Relaxed surfaces of AlIn2As3 (Pmn21)

Miller indices refer to the conventional cell with roughly a = 4.2 Å, b = 12.7 Å, c = 5.9 Å. A slab's termination, or an adsorbate's site, needn't be the most stable one. Unless it was free, the lattice is the bulk crystal's, which may come from another functional.

A (010) slab (2 Al, 6 As and 4 In atoms), relaxed in r2SCAN+rVV10:
12
Lattice="4.194 0 0 0 5.9278 0 0 0 24.7854" pbc="T T F"
As 2.097 4.372 6.858
In 0 5.687 7.628
In 2.097 3.211 9.25
As 0 1.63 9.44
As 2.097 4.782 11.427
Al 0 0.238 11.471
Al 2.097 3.201 13.314
As 0 1.818 13.359
As 2.097 4.594 15.345
In 0 0.248 15.536
In 2.097 2.723 17.157
As 0 1.408 17.927

A (010) slab with O added as an adsorbate (4 Al, 12 As, 8 In and 1 O atoms), relaxed in r2SCAN+rVV10 with the first 16 atoms held:
25
Lattice="4.194 5.9278 0 -4.194 5.9278 0 0 0 24.7854" pbc="T T F"
As -2.097 4.372 5.608
As 2.097 4.372 5.608
In 0 5.687 6.378
In 0 11.615 6.378
In -2.097 3.211 8
In 2.097 3.211 8
As 0 1.63 8.19
As 0 7.557 8.19
Al 0 0.238 10.221
As -2.097 4.782 10.177
As 2.097 4.782 10.177
Al 0 6.165 10.221
As 0 1.818 12.109
Al -2.097 3.201 12.064
Al 2.097 3.201 12.064
As 0 7.746 12.109
O -1.638 4.355 13.431
As 1.857 4.563 14.13
In -0.327 5.997 14.095
As 0.874 10.172 14.279
In 3.746 6.474 14.43
In 1.573 2.697 15.943
In 1.305 8.519 16.213
As -0.756 6.894 16.558
As -0.593 1.571 16.859

A (010) slab with O added as an adsorbate (4 Al, 12 As, 8 In and 1 O atoms), relaxed in r2SCAN+rVV10 with the first 16 atoms held:
25
Lattice="4.194 5.9278 0 -4.194 5.9278 0 0 0 24.7854" pbc="T T F"
As -2.097 4.372 5.608
As 2.097 4.372 5.608
In 0 5.687 6.378
In 0 11.615 6.378
In -2.097 3.211 8
In 2.097 3.211 8
As 0 1.63 8.19
As 0 7.557 8.19
Al 0 0.238 10.221
As -2.097 4.782 10.177
As 2.097 4.782 10.177
Al 0 6.165 10.221
As 0 1.818 12.109
Al -2.097 3.201 12.064
Al 2.097 3.201 12.064
As 0 7.746 12.109
As 2.133 4.712 14.012
As -2.187 4.525 14.134
In -0.092 6.103 14.257
In 0.045 0.392 14.368
In 1.888 8.501 15.886
In -1.815 8.961 15.918
As -0.2 7.175 16.686
As -0.192 1.436 16.885
O 0.682 2.98 17.047

A (010) slab with O added as an adsorbate (4 Al, 12 As, 8 In and 1 O atoms), relaxed in r2SCAN+rVV10 with the first 16 atoms held:
25
Lattice="4.194 5.9278 0 -4.194 5.9278 0 0 0 24.7854" pbc="T T F"
As -2.097 4.372 5.608
As 2.097 4.372 5.608
In 0 5.687 6.378
In 0 11.615 6.378
In -2.097 3.211 8
In 2.097 3.211 8
As 0 1.63 8.19
As 0 7.557 8.19
Al 0 0.238 10.221
As -2.097 4.782 10.177
As 2.097 4.782 10.177
Al 0 6.165 10.221
As 0 1.818 12.109
Al -2.097 3.201 12.064
Al 2.097 3.201 12.064
As 0 7.746 12.109
As -2.093 4.564 14.125
As 2.089 4.568 14.12
In -0.001 0.225 14.203
In -0.004 6.183 14.311
In 1.93 8.747 16.067
In -1.944 8.75 16.06
As -0.005 1.523 16.519
As -0.01 7.21 16.775
O 0.002 0.199 17.542

A (010) slab with O added as an adsorbate (4 Al, 12 As, 8 In and 1 O atoms), relaxed in r2SCAN+rVV10 with the first 16 atoms held:
25
Lattice="4.194 5.9278 0 -4.194 5.9278 0 0 0 24.7854" pbc="T T F"
As -2.097 4.372 5.608
As 2.097 4.372 5.608
In 0 5.687 6.378
In 0 11.615 6.378
In -2.097 3.211 8
In 2.097 3.211 8
As 0 1.63 8.19
As 0 7.557 8.19
Al 0 0.238 10.221
As -2.097 4.782 10.177
As 2.097 4.782 10.177
Al 0 6.165 10.221
As 0 1.818 12.109
Al -2.097 3.201 12.064
Al 2.097 3.201 12.064
As 0 7.746 12.109
As -2.096 4.743 14.027
As 2.094 4.361 14.187
In 0.161 6.141 14.233
In 4.032 6.135 14.229
In 2.114 8.838 15.794
As -0.45 1.089 16.77
As 0.466 7.035 16.769
In 2.087 3.797 16.915
O 2.1 6.117 17.08

A (010) slab with S added as an adsorbate (4 Al, 12 As, 8 In and 1 S atoms), relaxed in r2SCAN+rVV10 with the first 16 atoms held:
25
Lattice="4.194 5.9278 0 -4.194 5.9278 0 0 0 24.7854" pbc="T T F"
As -2.097 4.372 5.608
As 2.097 4.372 5.608
In 0 5.687 6.378
In 0 11.615 6.378
In -2.097 3.211 8
In 2.097 3.211 8
As 0 1.63 8.19
As 0 7.557 8.19
Al 0 0.238 10.221
As -2.097 4.782 10.177
As 2.097 4.782 10.177
Al 0 6.165 10.221
As 0 1.818 12.109
Al -2.097 3.201 12.064
Al 2.097 3.201 12.064
As 0 7.746 12.109
As 2.016 4.624 14.073
In 0.014 0.195 14.15
As -2.108 4.472 14.174
In -0.114 6.218 14.324
In 2.135 8.471 16.026
In -1.206 9.517 16.24
As 0.215 1.358 16.511
As -0.056 7.276 16.756
S 3.823 5.443 17.688

A (010) slab with S added as an adsorbate (4 Al, 12 As, 8 In and 1 S atoms), relaxed in r2SCAN+rVV10 with the first 16 atoms held:
25
Lattice="4.194 5.9278 0 -4.194 5.9278 0 0 0 24.7854" pbc="T T F"
As -2.097 4.372 5.608
As 2.097 4.372 5.608
In 0 5.687 6.378
In 0 11.615 6.378
In -2.097 3.211 8
In 2.097 3.211 8
As 0 1.63 8.19
As 0 7.557 8.19
Al 0 0.238 10.221
As -2.097 4.782 10.177
As 2.097 4.782 10.177
Al 0 6.165 10.221
As 0 1.818 12.109
Al -2.097 3.201 12.064
Al 2.097 3.201 12.064
As 0 7.746 12.109
As -2.102 4.518 14.122
As 2.09 4.663 14.053
In 0.059 0.289 14.26
In -0.062 6.18 14.321
In 1.913 8.567 15.937
In 2.123 3.042 16.064
As -0.235 7.31 16.736
As -0.388 1.018 16.775
S 0.107 3.192 17.453

A (010) slab (4 Al, 12 As and 8 In atoms), relaxed in r2SCAN+rVV10 with the first 16 atoms held:
24
Lattice="4.194 5.9278 0 -4.194 5.9278 0 0 0 24.7854" pbc="T T F"
As -2.097 4.372 5.608
As 2.097 4.372 5.608
In 0 5.687 6.378
In 0 11.615 6.378
In -2.097 3.211 8
In 2.097 3.211 8
As 0 1.63 8.19
As 0 7.557 8.19
Al 0 0.238 10.221
As -2.097 4.782 10.177
As 2.097 4.782 10.177
Al 0 6.165 10.221
As 0 1.818 12.109
Al -2.097 3.201 12.064
Al 2.097 3.201 12.064
As 0 7.746 12.109
As -2.097 4.592 14.095
As 2.098 4.595 14.096
In 0.002 0.247 14.285
In 0 6.174 14.285
In -2.098 8.657 15.91
In 2.095 8.653 15.91
As 0 1.41 16.676
As -0.002 7.337 16.677
